Relaxed structures: Fd-3m MgAl2O4(110) on I4/m Ba2CaWO6(112)

1 cell of MgAl2O4(110) on 1 of Ba2CaWO6(112), with [1-10] along [11-1]; the film is strained by +4.0% and +3.9% in the plane and −1.8% along its normal. The learned potential PET-MAD placed the film on the substrate, for up to three pairs of terminations. DFT then relaxed up to 6 Å on each side of the interface, with the rest of the substrate held and the rest of the film rigid, and the same atoms of each slab alone.

The interface (28 Al, 14 Ba, 7 Ca, 14 Mg, 98 O and 7 W atoms), relaxed in r2SCAN+rVV10:
168
Lattice="5.9258 0 0 0 8.3789 0 0 0 56" pbc="T T F"
O 1.465 4.168 7.543
O 4.47 4.214 7.542
W 0.003 4.184 8.605
O 5.894 2.238 8.795
O 0.042 6.133 8.81
Ba 2.973 2.39 8.891
Ba 2.961 5.981 8.889
Ca 0.005 8.377 8.874
O 1.362 4.155 10.18
O 4.578 4.201 10.178
O 1.643 0.049 10.283
O 4.29 8.356 10.283
O 3.009 1.911 11.733
Ba 0.008 2.188 11.662
Ba 0.006 6.189 11.665
O 2.92 6.461 11.68
W 2.968 8.374 11.714
Ca 2.969 4.187 11.754
O 1.609 0 13.06
O 4.326 8.325 13.059
O 1.363 4.189 13.306
O 4.572 4.244 13.306
O 5.892 2.269 14.626
Ca 0.004 0 14.664
Ba 2.967 2.095 14.664
W 0.004 4.189 14.664
O 0.042 6.11 14.702
Ba 2.967 6.284 14.664
O 1.362 4.135 16.023
O 4.571 4.189 16.023
O 4.325 0 16.269
O 1.608 0.054 16.269
W 2.966 0 17.627
Ba 0.003 2.095 17.627
Ca 2.966 4.189 17.627
Ba 0.003 6.284 17.627
O 2.928 6.458 17.589
O 3.004 1.921 17.665
O 1.607 0 18.985
O 4.324 8.325 18.985
O 1.361 4.189 19.232
O 4.57 4.244 19.232
Ca 0.002 0 20.59
Ba 2.965 2.095 20.59
O 5.89 2.269 20.552
W 0.002 4.189 20.59
O 0.04 6.11 20.628
Ba 2.965 6.284 20.59
O 1.36 4.135 21.948
O 4.569 4.189 21.948
O 4.323 0 22.195
O 1.606 0.054 22.195
W 2.964 0.006 23.536
O 2.995 1.911 23.542
Ca 2.965 4.182 23.506
O 2.933 6.469 23.461
Ba 0.001 2.128 23.575
Ba 0.001 6.233 23.559
O 1.316 4.144 25.036
O 4.619 4.164 25.032
O 4.308 8.345 24.972
O 1.624 8.376 24.974
Ba 2.963 6.159 26.284
Ba 2.967 2.215 26.386
O 5.918 2.229 26.448
O 0.013 6.103 26.404
W 0.003 4.175 26.503
Ca 0.002 8.353 26.547
O 1.496 4.183 27.646
O 4.433 4.192 27.641
O 2.965 6.181 28.753
Al 2.97 4.374 28.915
O 2.972 2.387 29.039
Mg 2.972 7.549 30.109
O 1.413 0.404 30.231
O 4.532 0.403 30.23
Mg 0.011 5.184 30.244
O 1.665 4.16 30.292
O 4.281 4.161 30.289
Al 1.65 2.197 30.365
Al 4.295 2.197 30.364
O 0.009 2.24 31.276
Al 0.01 0.116 31.405
O 2.974 2.418 31.628
Al 2.974 4.414 31.648
O 0.011 6.566 31.63
O 2.974 6.345 31.726
O 1.302 0.024 32.962
O 4.645 0.023 32.962
Mg 2.974 1.09 33.046
Mg 0.011 3.357 32.961
O 1.646 4.528 33.001
O 4.302 4.528 33.001
Al 1.494 6.485 32.973
Al 4.454 6.485 32.973
O 2.973 6.337 34.234
O 0.012 6.592 34.233
Al 0.011 0.181 34.369
Al 2.974 4.37 34.369
O 0.011 2.149 34.505
O 2.975 2.403 34.505
O 1.329 0.325 35.768
O 4.621 0.323 35.767
Al 1.493 2.276 35.768
Al 4.455 2.275 35.768
O 1.656 4.227 35.769
O 4.29 4.227 35.768
Mg 0.01 5.374 35.768
Mg 2.975 7.556 35.768
O 0.01 2.148 37.031
O 2.975 2.402 37.03
Al 0.011 0.181 37.167
Al 2.974 4.37 37.167
O 2.974 6.338 37.303
O 0.012 6.592 37.303
O 1.327 0.037 38.566
O 4.619 0.038 38.566
Mg 2.973 1.184 38.565
Mg 0.012 3.366 38.566
O 1.658 4.513 38.565
O 4.292 4.514 38.565
Al 1.492 6.465 38.566
Al 4.456 6.465 38.566
O 2.973 6.337 39.829
O 0.012 6.592 39.828
Al 0.011 0.181 39.965
Al 2.974 4.37 39.964
O 0.011 2.149 40.1
O 2.975 2.403 40.101
O 1.329 0.325 41.363
O 4.621 0.323 41.362
Al 1.493 2.276 41.363
Al 4.455 2.275 41.363
O 1.656 4.227 41.364
O 4.29 4.227 41.363
Mg 0.01 5.374 41.363
Mg 2.975 7.556 41.363
O 0.01 2.148 42.627
O 2.975 2.402 42.626
Al 0.011 0.181 42.762
Al 2.974 4.37 42.762
O 2.974 6.338 42.898
O 0.012 6.592 42.898
O 1.308 0.031 44.148
O 4.639 0.031 44.147
Mg 2.974 1.095 44.115
O 1.64 4.527 44.129
O 4.308 4.525 44.128
Mg 0.012 3.341 44.175
Al 1.496 6.506 44.159
Al 4.452 6.506 44.159
Al 2.973 4.411 45.435
O 2.974 6.326 45.439
O 2.973 2.459 45.52
O 0.011 6.6 45.471
Al 0.012 0.133 45.729
O 0.012 2.214 45.861
Al 1.65 2.175 46.784
Al 4.3 2.176 46.78
Mg 0.008 5.27 46.843
O 1.456 0.391 46.863
O 4.492 0.393 46.859
O 1.596 4.159 46.863
O 4.352 4.155 46.856
Mg 2.977 7.494 47.2
Al 2.977 4.348 48.045
O 2.976 2.514 48.114
O 2.989 5.98 48.479

The strained slab of Fd-3m MgAl2O4(110) alone (28 Al, 14 Mg and 56 O atoms), relaxed in r2SCAN+rVV10:
98
Lattice="5.9258 0 0 0 8.3789 0 0 0 33.6" pbc="T T F"
O 2.987 5.965 6.887
O 2.98 2.501 7.248
Al 2.981 4.332 7.315
Mg 2.981 7.485 8.152
O 1.459 0.379 8.507
O 4.501 0.379 8.508
O 1.609 4.149 8.511
O 4.351 4.147 8.514
Mg 0.016 5.252 8.523
Al 1.658 2.158 8.579
Al 4.302 2.158 8.58
O 0.017 2.208 9.504
Al 0.017 0.123 9.639
O 2.979 2.444 9.844
Al 2.979 4.402 9.921
O 2.979 6.319 9.929
O 0.017 6.584 9.893
O 1.311 0.022 11.217
O 4.647 0.022 11.218
Mg 0.016 3.336 11.191
O 1.648 4.518 11.235
O 4.311 4.519 11.235
Al 1.503 6.496 11.208
Al 4.456 6.496 11.208
Mg 2.979 1.086 11.254
O 2.979 6.329 12.47
O 0.017 6.584 12.469
Al 0.016 0.173 12.605
Al 2.979 4.362 12.605
O 0.016 2.141 12.741
O 2.98 2.395 12.742
O 1.334 0.317 14.004
O 4.626 0.316 14.004
Al 1.498 2.268 14.004
Al 4.46 2.268 14.004
O 1.662 4.219 14.005
O 4.296 4.219 14.004
Mg 0.015 5.366 14.004
Mg 2.981 7.548 14.004
O 0.016 2.14 15.268
O 2.98 2.395 15.266
Al 0.016 0.173 15.403
Al 2.979 4.363 15.403
O 2.979 6.33 15.539
O 0.017 6.585 15.539
O 1.333 0.03 16.802
O 4.625 0.03 16.802
Mg 2.978 1.177 16.802
Mg 0.018 3.359 16.802
O 1.663 4.505 16.801
O 4.297 4.507 16.802
Al 1.498 6.457 16.802
Al 4.461 6.457 16.802
O 2.979 6.329 18.065
O 0.017 6.584 18.064
Al 0.016 0.173 18.201
Al 2.979 4.362 18.2
O 0.016 2.141 18.336
O 2.98 2.395 18.337
O 1.334 0.317 19.599
O 4.626 0.316 19.599
Al 1.498 2.268 19.599
Al 4.46 2.268 19.599
O 1.662 4.219 19.6
O 4.296 4.219 19.6
Mg 0.015 5.366 19.599
Mg 2.981 7.548 19.6
O 0.016 2.14 20.863
O 2.98 2.395 20.862
Al 0.016 0.173 20.998
Al 2.979 4.363 20.998
O 2.979 6.33 21.134
O 0.017 6.585 21.134
O 1.313 0.023 22.384
O 4.644 0.023 22.383
Mg 2.979 1.087 22.351
Mg 0.018 3.333 22.411
O 1.645 4.519 22.365
O 4.313 4.518 22.364
Al 1.501 6.499 22.395
Al 4.457 6.498 22.395
Al 2.978 4.403 23.671
O 2.979 6.318 23.675
O 0.016 6.592 23.707
O 2.978 2.451 23.756
Al 0.017 0.125 23.966
O 0.017 2.206 24.097
Al 1.655 2.167 25.02
Al 4.305 2.169 25.016
O 1.461 0.384 25.099
O 4.497 0.385 25.095
O 4.358 4.147 25.093
O 1.601 4.152 25.099
Mg 0.013 5.262 25.08
Mg 2.982 7.486 25.436
Al 2.982 4.34 26.281
O 2.981 2.507 26.35
O 2.994 5.973 26.716

The interface (28 Al, 14 Ba, 7 Ca, 14 Mg, 98 O and 7 W atoms), relaxed in r2SCAN+rVV10:
168
Lattice="5.9258 0 0 0 8.3789 0 0 0 53.76" pbc="T T F"
O 2.257 8.37 6.523
O 4.606 4.196 6.571
Ba 3.056 2.011 7.55
Ca 0.295 8.373 7.452
Ba 3.057 6.352 7.557
O 0.136 2.302 7.704
O 0.151 6.066 7.723
W 5.855 4.183 7.872
O 1.758 4.173 8.484
O 4.311 8.374 9.179
O 1.525 0.033 9.343
O 4.895 4.179 9.39
O 3.018 1.917 10.619
Ca 2.935 4.186 10.57
O 2.953 6.454 10.563
W 2.965 8.373 10.555
Ba 5.922 1.959 10.686
Ba 0.003 6.404 10.688
O 1.609 0 11.961
O 4.326 8.325 11.961
O 1.363 4.189 12.207
O 4.572 4.244 12.207
O 5.892 2.269 13.527
Ca 0.004 0 13.565
Ba 2.967 2.095 13.565
W 0.004 4.189 13.565
O 0.042 6.11 13.603
Ba 2.967 6.284 13.565
O 1.362 4.135 14.924
O 4.571 4.189 14.924
O 4.325 0 15.17
O 1.608 0.054 15.17
W 2.966 0 16.528
Ba 0.003 2.095 16.528
Ca 2.966 4.189 16.528
Ba 0.003 6.284 16.528
O 2.928 6.458 16.49
O 3.004 1.921 16.566
O 1.607 0 17.886
O 4.324 8.325 17.886
O 1.361 4.189 18.133
O 4.57 4.244 18.133
Ca 0.002 0 19.491
Ba 2.965 2.095 19.491
O 5.89 2.269 19.453
W 0.002 4.189 19.491
O 0.04 6.11 19.529
Ba 2.965 6.284 19.491
O 1.36 4.135 20.849
O 4.569 4.189 20.849
O 4.323 0 21.096
O 1.606 0.054 21.096
Ba 0.001 1.988 22.397
Ca 3.002 4.183 22.428
Ba 0.01 6.42 22.389
O 2.915 6.455 22.364
O 2.979 1.914 22.483
W 2.968 8.377 22.49
O 1.141 4.273 23.73
O 4.346 8.297 23.794
O 1.612 8.347 23.863
O 4.207 4.237 24.402
O 5.676 2.309 25.076
W 0.082 4.179 25.181
Ba 3.001 6.277 25.274
Ba 2.919 2.073 25.393
O 5.77 6.028 25.444
Ca 5.806 0.098 25.778
O 1.246 3.916 26.515
O 3.921 0.256 27.007
O 1.327 1.119 27.316
O 2.238 6.395 27.597
Al 2.355 8.168 27.793
Mg 1.387 2.888 28.619
Mg 4.651 0.524 28.943
O 3.004 4.007 29.004
O 5.809 4.147 29.017
O 0.187 7.639 29.037
Al 2.846 5.793 29.176
Al 0.022 5.882 29.365
O 2.953 7.967 29.408
Al 4.382 3.749 30.212
O 4.36 5.818 30.213
O 1.379 1.646 30.431
O 4.428 1.866 30.401
O 1.499 6.027 30.373
Al 1.432 8.098 30.427
Al 2.865 1.774 31.737
Al 5.843 1.791 31.738
O 3.062 3.671 31.74
O 0.063 8.19 31.748
O 5.652 3.705 31.754
Mg 1.412 4.737 31.844
Mg 4.301 7.088 31.767
O 2.685 8.228 31.859
O 1.368 1.637 33.011
O 4.332 1.892 33.01
Al 4.331 3.86 33.147
Al 1.368 8.049 33.147
O 4.331 5.827 33.283
O 1.369 6.082 33.283
Mg 4.33 0.674 34.545
Mg 1.37 2.856 34.546
O 3.015 4.002 34.545
O 5.649 4.004 34.545
Al 2.849 5.954 34.546
Al 5.813 5.955 34.546
O 0.051 7.906 34.546
O 2.685 7.906 34.546
O 4.33 5.826 35.809
O 1.369 6.081 35.808
Al 4.331 3.86 35.944
Al 1.368 8.049 35.945
O 1.368 1.638 36.08
O 4.332 1.892 36.081
Al 2.85 1.765 37.343
Al 5.812 1.764 37.343
O 3.014 3.716 37.344
O 5.647 3.716 37.343
Mg 1.367 4.863 37.343
Mg 4.332 7.045 37.343
O 0.052 8.191 37.343
O 2.686 8.193 37.343
O 1.368 1.637 38.607
O 4.332 1.892 38.605
Al 4.331 3.86 38.742
Al 1.368 8.049 38.742
O 4.331 5.827 38.878
O 1.369 6.082 38.878
Mg 4.33 0.674 40.141
Mg 1.37 2.856 40.141
O 3.015 4.002 40.14
O 5.649 4.004 40.141
Al 2.849 5.954 40.141
Al 5.813 5.955 40.141
O 0.051 7.906 40.141
O 2.685 7.906 40.141
O 4.33 5.826 41.404
O 1.369 6.081 41.403
Al 4.331 3.86 41.539
Al 1.368 8.049 41.54
O 1.368 1.638 41.675
O 4.332 1.892 41.676
Al 2.846 1.806 42.937
Al 5.816 1.806 42.937
O 3.033 3.709 42.924
O 5.628 3.709 42.925
Mg 1.368 4.774 42.892
O 0.034 8.205 42.906
O 2.702 8.204 42.906
Mg 4.332 7.02 42.952
O 1.368 1.626 44.217
O 4.331 1.9 44.249
Al 1.367 8.09 44.212
O 1.367 6.137 44.297
Al 4.332 3.812 44.507
O 4.332 5.893 44.638
Mg 4.328 0.57 45.621
O 2.886 4.072 45.637
O 5.776 4.07 45.641
Al 0.044 5.854 45.562
Al 2.694 5.855 45.558
O 2.747 7.834 45.634
O 5.916 7.838 45.64
Mg 1.371 2.794 45.978
Al 1.371 8.027 46.823
O 1.37 6.193 46.892
O 1.383 1.28 47.257
